Relaxed point defects in TaAu2 (P4/nmm)

Each is one defect in a periodic cell, named by the atoms that it adds and removes. Nearby atoms may have rearranged, and its site needn't be the most stable one. Unless it was free, the lattice is the bulk crystal's, which may come from another functional.

One Ta vacancy (Au48Ta23), relaxed in r2SCAN:
71
Lattice="5.7379 -8.6069 0 5.7379 8.6069 0 -2.869 2.869 12.816" pbc="T T T"
Ta 6.454 -5.135 1.063
Ta 3.582 -5.034 1.11
Ta 3.59 -2.153 1.108
Ta 6.457 -2.163 1.116
Ta 9.325 -2.15 1.108
Ta 3.473 0.706 1.067
Ta 6.454 0.71 1.112
Ta 9.436 0.711 1.068
Ta 3.588 3.571 1.109
Ta 6.454 3.585 1.117
Ta 6.459 6.562 1.06
Au 5.044 -6.487 3.132
Au 5.026 -3.614 3.15
Au 7.885 -3.615 3.149
Au 2.126 -0.701 3.135
Au 7.902 -0.719 3.15
Au 2.123 2.116 3.131
Au 5.025 5.034 3.149
Au 7.884 5.034 3.15
Au 5.048 7.908 3.133
Au 5.007 -0.721 3.151
Au 5.006 2.139 3.151
Au 7.899 2.139 3.15
Au 3.575 -5.017 5.34
Au 3.598 -2.169 5.346
Au 6.452 -2.163 5.312
Au 0.713 0.716 5.303
Au 3.588 0.709 5.327
Au 6.459 0.715 5.322
Au 9.323 0.72 5.332
Au 0.712 3.579 5.336
Au 3.597 3.59 5.333
Au 6.46 3.587 5.314
Au 3.576 6.447 5.335
Au 6.46 6.454 5.334
Au 2.157 -3.586 7.514
Au 5.013 -3.593 7.515
Au 2.152 -0.715 7.482
Au 5.024 -0.719 7.486
Au 7.886 -0.713 7.483
Au -0.728 2.159 7.503
Au 2.147 2.151 7.473
Au 5.027 2.155 7.477
Au 7.894 2.163 7.505
Au 2.143 5.022 7.483
Au 5.027 5.027 7.484
Au 5.02 7.898 7.48
Au 3.587 0.723 9.647
Au 3.585 3.594 9.639
Au 3.586 6.465 9.647
Au 0.72 -2.141 9.663
Au 3.588 -2.148 9.682
Au 0.716 0.724 9.659
Au 6.458 0.725 9.663
Au 0.706 3.592 9.667
Au 6.465 3.593 9.666
Au 0.716 6.463 9.664
Au 3.587 9.337 9.676
Au 3.585 -5.012 9.754
Ta 2.156 -0.69 11.723
Ta 5.021 -0.69 11.724
Ta 2.161 2.173 11.712
Ta 5.009 2.172 11.713
Ta 2.163 5.014 11.712
Ta 5.007 5.015 11.712
Ta 2.159 7.873 11.723
Ta 5.017 7.874 11.722
Ta 2.124 -3.557 11.752
Ta -0.696 2.135 11.753
Ta 7.865 2.137 11.756
Ta -0.695 5.048 11.758

One Au vacancy (Au47Ta24), relaxed in r2SCAN:
71
Lattice="5.7379 -8.6069 0 5.7379 8.6069 0 -2.869 2.869 12.816" pbc="T T T"
Ta 3.586 -5.024 1.112
Ta 6.457 -5.026 1.114
Ta 3.586 -2.157 1.113
Ta 6.455 -2.156 1.117
Ta 9.324 -2.157 1.111
Ta 0.717 0.714 1.127
Ta 3.586 0.713 1.117
Ta 6.456 0.713 1.118
Ta 9.325 0.712 1.117
Ta 3.587 3.584 1.111
Ta 6.455 3.582 1.118
Ta 6.455 6.452 1.115
Au 5.031 -6.467 3.184
Au 5.023 -3.597 3.173
Au 7.889 -3.596 3.172
Au 2.141 -0.714 3.185
Au 5.013 -0.72 3.176
Au 7.894 -0.719 3.176
Au 2.143 2.14 3.185
Au 5.015 2.144 3.177
Au 7.896 2.145 3.177
Au 5.022 5.02 3.172
Au 7.888 5.021 3.174
Au 5.028 7.892 3.184
Au 3.597 -5.03 5.335
Au 6.458 -2.167 5.33
Au 3.576 -2.146 5.336
Au 3.467 0.715 5.326
Au 6.456 0.715 5.327
Au 9.446 0.716 5.326
Au 0.718 3.478 5.328
Au 3.573 3.575 5.337
Au 6.452 3.595 5.332
Au 3.6 6.461 5.335
Au 6.455 6.556 5.328
Au 2.147 -3.575 7.477
Au 5.025 -3.594 7.477
Au 2.127 -0.694 7.453
Au 5.01 -0.712 7.469
Au 7.899 -0.708 7.469
Au -0.695 2.132 7.454
Au 2.128 2.131 7.455
Au 5.011 2.147 7.472
Au 7.899 2.149 7.47
Au 2.148 5.015 7.478
Au 5.024 5.032 7.478
Au 5.044 7.914 7.451
Au 0.718 -2.142 9.645
Au 0.717 0.723 9.648
Au 3.583 0.722 9.644
Au 6.455 0.722 9.646
Au 0.716 3.586 9.646
Au 0.718 6.458 9.648
Au 3.59 9.331 9.645
Au 3.585 -5.015 9.657
Au 3.589 -2.149 9.654
Au 3.589 3.592 9.654
Au 6.457 3.593 9.65
Au 3.585 6.46 9.652
Ta 2.15 -3.582 11.712
Ta 2.15 -0.712 11.709
Ta 5.021 -0.71 11.707
Ta -0.715 2.155 11.712
Ta 2.151 2.156 11.71
Ta 5.021 2.157 11.707
Ta 7.887 2.153 11.709
Ta -0.714 5.027 11.712
Ta 2.152 5.024 11.71
Ta 5.022 5.025 11.71
Ta 2.152 7.893 11.707
Ta 5.02 7.894 11.709
